Relaxed structures: P21/c La2SiO5(010) on R-3m KSmS2(10-14)

3 cells of La2SiO5(010) on 5 of KSmS2(10-14), with [101] along [3-2-1-1]; the film is strained by −0.6% and −2.7% in the plane and +2.5% along its normal. The learned potential PET-MAD placed the film on the substrate, for up to three pairs of terminations. DFT then relaxed up to 6 Å on each side of the interface, with the rest of the substrate held and the rest of the film rigid, and the same atoms of each slab alone.

The interface (35 K, 60 La, 150 O, 70 S, 30 Si and 35 Sm atoms), relaxed in r2SCAN+rVV10:
380
Lattice="4.1143 8.6984 0 -16.4573 8.6984 0 0 0 53.76" pbc="T T F"
S -14.398 8.332 7.441
S -10.284 8.332 7.441
S -6.169 8.332 7.441
S -2.055 8.332 7.441
S 2.059 8.332 7.441
K -8.225 5.795 7.464
K -4.11 5.795 7.464
K 0.004 5.795 7.464
K -12.339 14.493 7.464
K -8.225 14.493 7.464
Sm 0 1.358 7.813
S -6.171 3.274 7.788
S -2.057 3.274 7.788
Sm -12.343 10.056 7.813
Sm -8.228 10.056 7.813
Sm -4.114 10.056 7.813
Sm 0 10.056 7.813
S -14.4 11.972 7.788
S -10.286 11.972 7.788
S -6.171 11.972 7.788
S -0.001 1.486 10.445
S -12.343 10.185 10.445
S -8.229 10.185 10.445
S -4.115 10.185 10.445
S -0.001 10.185 10.445
Sm -6.172 3.388 10.529
Sm -2.058 3.388 10.529
K -14.4 7.685 10.519
K -10.286 7.685 10.519
K -6.171 7.685 10.519
K -2.057 7.685 10.519
K 2.057 7.685 10.519
Sm -14.401 12.086 10.529
Sm -10.287 12.086 10.529
Sm -6.172 12.086 10.529
S -8.23 5.24 10.71
S -4.116 5.24 10.71
S -0.001 5.24 10.71
S -12.345 13.938 10.71
S -8.23 13.938 10.71
S -6.171 3.343 13.292
S -2.057 3.343 13.292
S -14.4 12.041 13.292
S -10.286 12.041 13.292
S -6.171 12.041 13.292
K 0 0.914 13.458
Sm -8.229 5.263 13.458
Sm -4.114 5.263 13.458
Sm 0 5.263 13.458
K -12.343 9.612 13.458
K -8.229 9.612 13.458
K -4.114 9.612 13.458
K 0 9.612 13.458
Sm -12.343 13.962 13.458
Sm -8.229 13.962 13.458
S -10.286 7.184 13.623
S -6.171 7.184 13.623
S -2.057 7.184 13.623
S 2.057 7.184 13.623
S -10.286 15.882 13.623
S -8.229 5.289 16.277
S -4.114 5.289 16.277
S 0 5.289 16.277
S -12.343 13.987 16.277
S -8.229 13.987 16.277
K -2.057 2.86 16.442
Sm -10.286 7.209 16.442
Sm -6.171 7.209 16.442
Sm -2.057 7.209 16.442
Sm 2.057 7.209 16.442
K -14.4 11.558 16.442
K -10.286 11.559 16.442
K -6.171 11.558 16.442
K -2.057 11.559 16.442
Sm -10.286 15.908 16.442
S 0 0.431 16.608
S -12.343 9.13 16.608
S -8.229 9.13 16.608
S -4.114 9.13 16.608
S 0 9.13 16.608
S -10.286 7.235 19.261
S -6.171 7.235 19.261
S -2.057 7.235 19.261
S 2.057 7.235 19.261
S -10.286 15.933 19.261
Sm 0 0.457 19.427
K -8.229 4.806 19.427
K -4.114 4.806 19.427
K 0 4.806 19.427
Sm -12.343 9.155 19.427
Sm -8.229 9.155 19.427
Sm -4.114 9.155 19.427
Sm 0 9.155 19.427
K -12.343 13.505 19.427
K -8.229 13.505 19.427
S -2.057 2.377 19.593
S -14.4 11.076 19.593
S -10.286 11.076 19.593
S -6.171 11.076 19.593
S -2.057 11.076 19.593
S 0.026 0.452 22.236
S -12.34 9.147 22.232
S -8.242 9.141 22.232
S -0.029 9.15 22.215
K -10.247 6.708 22.313
K -2.063 6.702 22.29
S -4.104 9.142 22.273
Sm -2.063 2.324 22.386
Sm -14.392 11.044 22.424
Sm -6.148 11.01 22.383
Sm -10.31 11.059 22.387
Sm -2.056 11.093 22.449
S -8.24 12.998 22.366
S -4.126 4.27 22.491
S 0.035 4.275 22.481
K -6.191 6.71 22.489
K 2.088 6.757 22.456
K -10.326 15.472 22.462
S -12.348 12.98 22.602
S -4.142 12.936 22.67
Sm -8.238 13.121 24.982
S -1.996 2.349 25.107
Sm -0.064 4.333 25.147
K -0.036 8.636 25.227
S -6.362 11.004 25.205
S -10.178 11.183 25.192
Sm -3.975 4.433 25.296
S -10.43 6.247 25.347
S -1.958 6.243 25.287
K -12.23 8.907 25.277
S -14.415 11.118 25.348
K -8.393 8.482 25.435
S -1.976 11.149 25.403
K -3.929 8.736 25.484
Sm -12.291 13.104 25.465
S 1.941 6.219 25.62
Sm -4.254 13.011 25.57
S -6.193 6.175 25.737
S -10.121 14.921 25.796
K -16.321 8.651 26.212
O -3.427 3.899 27.419
O -12.468 12.566 27.614
O -5.151 12.72 27.575
O -11.838 9.531 28.047
La -12.424 7.221 28.146
La -7.383 10.681 28.067
O -3.505 6.444 28.348
O -0.712 8.401 28.258
O -7.701 8.491 28.259
La -0.602 10.661 28.296
O -12.837 15.189 28.337
La -5.627 7.425 28.361
La 1.393 7.422 28.371
O -10.233 6.44 28.486
O -14.368 8.495 28.468
O -5.286 9.833 28.536
O 1.626 9.839 28.505
La -13.967 10.708 28.559
Si -3.329 4.878 28.692
Si -5.829 13.573 28.744
Si -12.728 13.641 28.778
O 0.015 1.998 29.018
O -2.814 10.648 29.112
O -9.615 10.737 29.057
O -7.235 12.847 29.228
Si -11.029 9.999 29.397
O -4.521 4.273 29.65
O -1.994 4.863 29.646
O -14.082 13.109 29.553
Si -1.357 1.37 29.658
Si -4.192 10.038 29.733
O -11.556 13.675 29.926
O -8.931 4.932 30.033
La -1.875 7.356 30.045
La -8.76 7.433 30.147
O -9.101 15.083 30.147
O -6.506 6.445 30.203
O 0.389 6.46 30.198
La -11.395 16.107 30.154
O -4.053 8.498 30.294
O 2.878 8.524 30.254
O -10.875 8.623 30.288
O -11.977 11.005 30.262
La 0.114 4.024 30.523
La -9.415 12.719 30.47
La -6.765 3.996 30.569
O -1.769 2.334 30.897
O -4.591 11.009 30.963
O -0.982 10.941 31.241
O -14.73 10.979 31.256
O -7.858 11.015 31.285
La -3.259 4.017 31.845
La -12.863 12.749 31.859
La -6.006 12.742 31.957
O -3.021 6.428 32.074
O -9.913 6.492 32.144
La -5.235 7.347 32.115
La -12.081 7.396 32.075
La 1.616 7.372 32.119
O -0.634 8.428 32.07
O -14.327 8.454 32.078
O -7.473 8.46 32.066
O -12.638 15.146 32.141
O -5.399 4.857 32.538
O 1.47 4.876 32.541
Si -14.502 10.013 32.517
Si -7.639 10.013 32.517
Si -0.78 9.988 32.514
O -8.145 13.598 32.529
O -0.973 4.191 32.831
O -10.55 12.814 32.8
O -7.847 4.195 32.858
O -13.231 10.584 33.373
O -6.373 10.584 33.373
O 0.484 10.584 33.373
O -15.69 9.943 33.647
O -8.833 9.943 33.647
O -1.976 9.943 33.647
Si -6.563 4.799 33.681
Si 0.294 4.799 33.681
Si -9.306 13.497 33.681
O -6.725 6.368 34.111
O 0.132 6.368 34.111
La -8.96 7.472 34.054
La -2.103 7.472 34.054
O -11.185 8.372 34.086
O -4.328 8.372 34.086
O 2.529 8.372 34.086
O -9.468 15.067 34.111
La -11.703 16.171 34.054
La -1.371 2.091 34.325
La -10.971 10.79 34.325
La -4.114 10.79 34.325
O -6.338 3.852 34.957
O 0.519 3.852 34.957
O -9.081 12.55 34.957
O -2.91 3.853 35.085
O -12.51 12.551 35.085
O -5.652 12.551 35.085
La -14.4 10.79 35.718
La -7.543 10.79 35.718
La -0.685 10.79 35.718
O -10.154 6.368 35.931
O -3.297 6.368 35.931
O -12.897 15.067 35.931
La -12.388 7.472 35.989
La -5.531 7.472 35.989
La 1.326 7.472 35.989
O -14.614 8.372 35.956
O -7.757 8.372 35.956
O -0.899 8.372 35.956
Si -3.135 4.798 36.361
O -12.262 9.943 36.395
O -5.405 9.943 36.395
O 1.452 9.943 36.395
Si -12.735 13.497 36.361
Si -5.877 13.497 36.361
O -0.202 1.886 36.669
O -9.802 10.584 36.669
O -2.945 10.584 36.669
O -4.403 4.219 37.217
O -14.004 12.918 37.217
O -7.146 12.918 37.217
Si -1.47 1.306 37.526
O -8.801 4.859 37.491
O -1.943 4.859 37.491
Si -11.071 10.005 37.526
Si -4.213 10.005 37.526
O -11.543 13.558 37.491
O -6.449 6.431 37.93
O 0.408 6.431 37.93
La -8.674 7.33 37.898
La -1.817 7.33 37.898
O -9.192 15.129 37.93
La -11.417 16.029 37.898
O -10.908 8.435 37.955
O -4.051 8.435 37.955
O 2.806 8.435 37.955
La -6.663 4.013 38.169
La 0.195 4.013 38.169
La -9.405 12.712 38.169
O -1.695 2.252 38.802
O -11.295 10.95 38.802
O -4.438 10.95 38.802
O -14.723 10.951 38.929
O -7.866 10.951 38.929
O -1.009 10.951 38.929
La -3.234 4.013 39.562
La -12.834 12.711 39.562
La -5.977 12.711 39.562
O -9.878 6.431 39.8
O -3.02 6.431 39.8
La -12.103 7.331 39.833
La -5.245 7.331 39.833
La 1.612 7.331 39.833
O -14.337 8.435 39.775
O -7.48 8.435 39.775
O -0.622 8.435 39.775
O -12.62 15.129 39.8
O -5.372 4.86 40.239
O 1.486 4.86 40.239
Si -14.499 10.005 40.205
Si -7.642 10.005 40.205
Si -0.785 10.005 40.205
O -8.114 13.558 40.239
O -7.832 4.22 40.513
O -0.975 4.22 40.513
O -10.575 12.918 40.513
O -13.222 10.576 41.039
O -6.365 10.576 41.039
O 0.492 10.576 41.039
O -15.681 9.942 41.327
O -8.823 9.942 41.327
O -1.966 9.942 41.327
Si -6.573 4.828 41.368
Si 0.284 4.828 41.368
Si -9.316 13.526 41.368
La -8.986 7.446 41.744
La -2.129 7.446 41.744
La -11.729 16.144 41.744
O -6.718 6.39 41.796
O 0.139 6.39 41.796
O -11.193 8.387 41.8
O -4.336 8.387 41.8
O 2.521 8.387 41.8
O -9.461 15.088 41.796
La -1.353 2.084 42.02
La -10.953 10.783 42.02
La -4.096 10.783 42.02
O -6.375 3.892 42.658
O 0.483 3.893 42.658
O -9.117 12.591 42.658
O -2.874 3.867 42.762
O -12.474 12.565 42.762
O -5.617 12.565 42.762
La -14.329 10.778 43.306
La -7.472 10.778 43.306
La -0.615 10.778 43.306
O -10.228 6.337 43.633
O -3.371 6.337 43.633
O -12.971 15.036 43.633
O -14.657 8.331 43.708
O -7.8 8.331 43.708
O -0.943 8.331 43.708
La -12.348 7.532 43.84
La -5.491 7.532 43.84
La 1.366 7.532 43.84
Si -3.21 4.751 44.068
Si -12.81 13.449 44.068
Si -5.953 13.449 44.068
O -0.1 1.836 44.217
O -12.212 10.021 44.213
O -5.355 10.021 44.213
O 1.502 10.021 44.213
O -9.7 10.535 44.217
O -2.843 10.535 44.217
O -4.507 4.076 44.772
O -14.107 12.774 44.772
O -7.25 12.775 44.772
Si -1.31 1.337 45.249
O -8.894 4.93 45.172
O -2.036 4.93 45.172
Si -10.91 10.036 45.249
Si -4.053 10.036 45.249
O -11.636 13.628 45.172
La -6.769 4.107 45.449
La 0.089 4.107 45.449
La -9.511 12.805 45.449
La -8.712 7.284 45.506
La -1.855 7.284 45.506
La -11.455 15.982 45.506
O -6.615 6.427 45.587
O 0.242 6.427 45.587
O -10.755 8.461 45.604
O -3.898 8.461 45.604
O 2.96 8.461 45.604
O -9.358 15.125 45.587
O -1.204 2.391 46.436
O -10.804 11.09 46.436
O -3.946 11.09 46.436

The strained slab of P21/c La2SiO5(010) alone (60 La, 150 O and 30 Si atoms), relaxed in r2SCAN+rVV10:
240
Lattice="4.1143 8.6984 0 -16.4573 8.6984 0 0 0 32" pbc="T T F"
O -3.396 3.688 6.493
O -12.998 12.386 6.494
O -6.141 12.386 6.495
O -10.316 6.314 7.323
O -3.458 6.314 7.323
O -13.058 15.013 7.323
O -14.451 8.357 7.372
O -7.593 8.357 7.374
O -0.736 8.357 7.371
La -12.334 7.5 7.464
La -5.477 7.498 7.463
La 1.381 7.5 7.464
La -14.295 10.665 7.464
La -7.436 10.664 7.467
La -0.58 10.665 7.461
Si -3.298 4.739 7.686
Si -12.899 13.438 7.686
Si -6.042 13.438 7.687
O -12.173 9.845 7.788
O -5.313 9.843 7.782
O 1.541 9.845 7.789
O -0.103 2.007 8.16
O -9.703 10.705 8.16
O -2.844 10.704 8.159
O -4.51 4.236 8.711
O -8.85 4.756 8.72
O -1.993 4.754 8.721
O -14.11 12.935 8.713
O -7.253 12.936 8.714
O -11.593 13.453 8.721
Si -1.389 1.325 8.885
Si -10.989 10.023 8.884
Si -4.132 10.023 8.881
La -8.71 7.231 9.11
La -1.853 7.232 9.109
La -11.453 15.93 9.109
O -6.417 6.428 9.236
O 0.44 6.429 9.236
O -9.16 15.128 9.236
O -10.821 8.441 9.329
O -3.964 8.441 9.328
O 2.893 8.441 9.329
La -6.735 3.983 9.644
La 0.122 3.984 9.645
La -9.478 12.682 9.645
O -1.715 2.213 10.191
O -11.315 10.912 10.19
O -4.461 10.912 10.185
O -14.681 10.887 10.282
O -7.823 10.886 10.281
O -0.967 10.887 10.282
La -3.259 3.985 10.921
La -12.859 12.684 10.921
La -6.002 12.684 10.921
O -9.877 6.388 11.144
O -3.02 6.388 11.143
O -14.34 8.383 11.13
O -7.483 8.383 11.13
O -0.626 8.383 11.13
O -12.62 15.086 11.144
La -12.086 7.321 11.2
La -5.228 7.321 11.2
La 1.629 7.321 11.2
O -5.383 4.833 11.61
O 1.474 4.833 11.61
Si -14.489 9.945 11.572
Si -7.632 9.944 11.572
Si -0.774 9.945 11.572
O -8.126 13.531 11.61
O -7.843 4.192 11.901
O -0.986 4.193 11.902
O -10.586 12.891 11.902
O -13.23 10.552 12.43
O -6.373 10.552 12.43
O 0.484 10.552 12.43
Si -6.562 4.766 12.739
Si 0.295 4.766 12.739
O -15.69 9.911 12.704
O -8.833 9.911 12.704
O -1.975 9.911 12.704
Si -9.305 13.465 12.739
La -8.959 7.44 13.111
La -2.102 7.44 13.111
O -11.185 8.34 13.144
O -4.328 8.34 13.144
O 2.53 8.34 13.144
La -11.702 16.138 13.111
O -6.725 6.336 13.169
O 0.133 6.336 13.169
O -9.467 15.034 13.169
La -1.371 2.059 13.382
La -10.971 10.757 13.382
La -4.114 10.757 13.382
O -6.338 3.82 14.014
O 0.519 3.82 14.014
O -9.081 12.518 14.014
O -2.909 3.82 14.142
O -12.509 12.519 14.142
O -5.652 12.519 14.142
La -14.399 10.757 14.775
La -7.542 10.757 14.775
La -0.685 10.757 14.775
O -10.153 6.336 14.989
O -3.296 6.336 14.989
La -12.387 7.44 15.046
La -5.53 7.44 15.046
La 1.327 7.44 15.046
O -14.613 8.34 15.013
O -7.756 8.34 15.013
O -0.899 8.34 15.013
O -12.896 15.034 14.989
Si -3.134 4.766 15.418
Si -12.734 13.464 15.418
Si -5.877 13.464 15.418
O -12.261 9.911 15.453
O -5.404 9.911 15.453
O 1.453 9.911 15.453
O -0.201 1.854 15.727
O -9.801 10.552 15.727
O -2.944 10.552 15.727
O -4.403 4.187 16.274
O -14.003 12.885 16.274
O -7.146 12.885 16.274
O -8.8 4.827 16.549
O -1.943 4.827 16.549
O -11.543 13.526 16.549
Si -1.47 1.274 16.583
Si -11.07 9.972 16.583
Si -4.213 9.972 16.583
O -6.448 6.399 16.988
O 0.409 6.399 16.988
La -8.673 7.298 16.955
La -1.816 7.298 16.955
O -10.908 8.402 17.013
O -4.05 8.402 17.013
O 2.807 8.402 17.013
O -9.191 15.097 16.988
La -11.416 15.997 16.955
La -6.662 3.981 17.227
La 0.195 3.981 17.227
La -9.405 12.679 17.227
O -1.694 2.22 17.859
O -11.294 10.918 17.859
O -4.437 10.918 17.859
O -14.723 10.918 17.986
O -7.865 10.918 17.986
O -1.008 10.918 17.986
La -3.233 3.981 18.619
La -12.833 12.679 18.619
La -5.976 12.679 18.619
O -14.336 8.403 18.832
O -7.479 8.403 18.832
O -0.622 8.403 18.832
O -9.877 6.399 18.858
O -3.02 6.399 18.858
La -12.102 7.299 18.89
La -5.245 7.299 18.89
La 1.612 7.299 18.89
O -12.62 15.097 18.858
O -5.371 4.827 19.297
O 1.486 4.827 19.297
Si -14.499 9.972 19.262
Si -7.641 9.972 19.262
Si -0.784 9.972 19.262
O -8.114 13.526 19.297
O -7.831 4.187 19.571
O -0.974 4.187 19.571
O -10.574 12.886 19.571
O -13.221 10.544 20.097
O -6.364 10.544 20.097
O 0.493 10.544 20.097
Si -6.572 4.796 20.426
Si 0.285 4.796 20.426
O -15.68 9.909 20.385
O -8.823 9.909 20.385
O -1.966 9.91 20.385
Si -9.315 13.494 20.426
La -8.985 7.413 20.801
La -2.128 7.413 20.801
La -11.728 16.112 20.801
O -6.717 6.357 20.853
O 0.14 6.357 20.853
O -11.193 8.355 20.858
O -4.335 8.355 20.858
O 2.522 8.355 20.858
O -9.46 15.056 20.853
La -1.352 2.052 21.078
La -10.952 10.75 21.078
La -4.095 10.75 21.078
O -6.374 3.86 21.715
O 0.483 3.86 21.715
O -9.117 12.559 21.715
O -2.873 3.834 21.82
O -12.474 12.533 21.82
O -5.616 12.533 21.82
La -14.329 10.746 22.363
La -7.471 10.746 22.363
La -0.614 10.746 22.363
O -10.227 6.305 22.691
O -3.37 6.305 22.691
O -12.97 15.003 22.691
O -14.657 8.299 22.765
O -7.8 8.299 22.765
O -0.942 8.299 22.765
La -12.348 7.5 22.898
La -5.49 7.5 22.898
La 1.367 7.5 22.898
Si -3.21 4.718 23.126
Si -12.81 13.417 23.126
Si -5.952 13.417 23.126
O -0.099 1.804 23.274
O -12.211 9.989 23.271
O -5.354 9.989 23.271
O 1.503 9.989 23.271
O -9.699 10.502 23.274
O -2.842 10.502 23.274
O -4.506 4.044 23.829
O -14.106 12.742 23.829
O -7.249 12.742 23.829
O -8.893 4.898 24.23
O -2.036 4.898 24.23
O -11.636 13.596 24.23
Si -1.309 1.305 24.306
Si -10.909 10.003 24.306
Si -4.052 10.003 24.306
La -6.768 4.074 24.506
La 0.089 4.074 24.506
La -9.511 12.773 24.506
O -6.615 6.395 24.644
O 0.243 6.395 24.644
La -8.712 7.252 24.564
La -1.855 7.252 24.564
O -9.357 15.093 24.644
La -11.455 15.95 24.564
O -10.754 8.429 24.661
O -3.897 8.429 24.661
O 2.96 8.429 24.661
O -1.203 2.359 25.493
O -10.803 11.057 25.493
O -3.946 11.057 25.493
